Relaxed structures: I4/mmm K2HgO2(001) on Fd-3m Ge(100)

1 cell of K2HgO2(001) on 1 of Ge(100), with [100] along [011]; the film is strained by +3.8% and +3.8% in the plane and −1.2% along its normal. The learned potential PET-MAD placed the film on the substrate, for up to three pairs of terminations. DFT then relaxed up to 6 Å on each side of the interface, with the rest of the substrate held and the rest of the film rigid, and the same atoms of each slab alone.

The interface (16 Ge, 2 H, 3 Hg, 6 K and 6 O atoms), relaxed in r2SCAN+rVV10:
33
Lattice="4.0008 0 0 0 4.0008 0 0 0 56" pbc="T T F"
H 1.194 2.016 6.998
H 2.812 2.007 7.003
Ge 0.005 2.009 7.942
Ge 0.003 0.008 9.319
Ge 2.004 0.005 10.729
Ge 2.001 2.005 12.149
Ge 0 2 13.566
Ge 0 0 14.981
Ge 2 0 16.395
Ge 2 2 17.81
Ge 0 2 19.224
Ge 0 0 20.639
Ge 2 0 22.053
Ge 2 2 23.468
Ge 0.003 1.999 24.889
Ge 3.965 3.999 26.313
Ge 1.96 3.997 27.797
Ge 2.767 1.996 29.046
O 2.727 1.996 30.872
K 0.598 3.995 30.976
Hg 2.297 1.991 33.155
O 2.456 1.981 35.186
K 0.423 3.983 35.541
K 2.423 1.983 37.783
O 0.424 3.984 38.13
Hg 0.423 3.983 40.115
O 0.424 3.984 42.1
K 2.424 1.983 42.448
K 0.423 3.983 44.69
O 2.418 1.982 45.031
Hg 2.429 1.988 47.001
O 2.432 1.989 48.976
K 0.429 3.987 49.344

The strained slab of I4/mmm K2HgO2(001) alone (3 Hg, 6 K and 6 O atoms), relaxed in r2SCAN+rVV10:
15
Lattice="4.0008 0 0 0 4.0008 0 0 0 32" pbc="T T F"
K 0.528 3.97 6.811
O 2.529 1.971 7.141
Hg 2.526 1.968 9.109
O 2.523 1.965 11.076
K 0.524 3.965 11.426
K 2.524 1.965 13.668
O 0.524 3.966 14.015
Hg 0.524 3.966 16
O 0.524 3.966 17.986
K 2.524 1.965 18.333
K 0.523 3.965 20.575
O 2.518 1.964 20.916
Hg 2.53 1.97 22.887
O 2.533 1.971 24.861
K 0.53 3.969 25.229
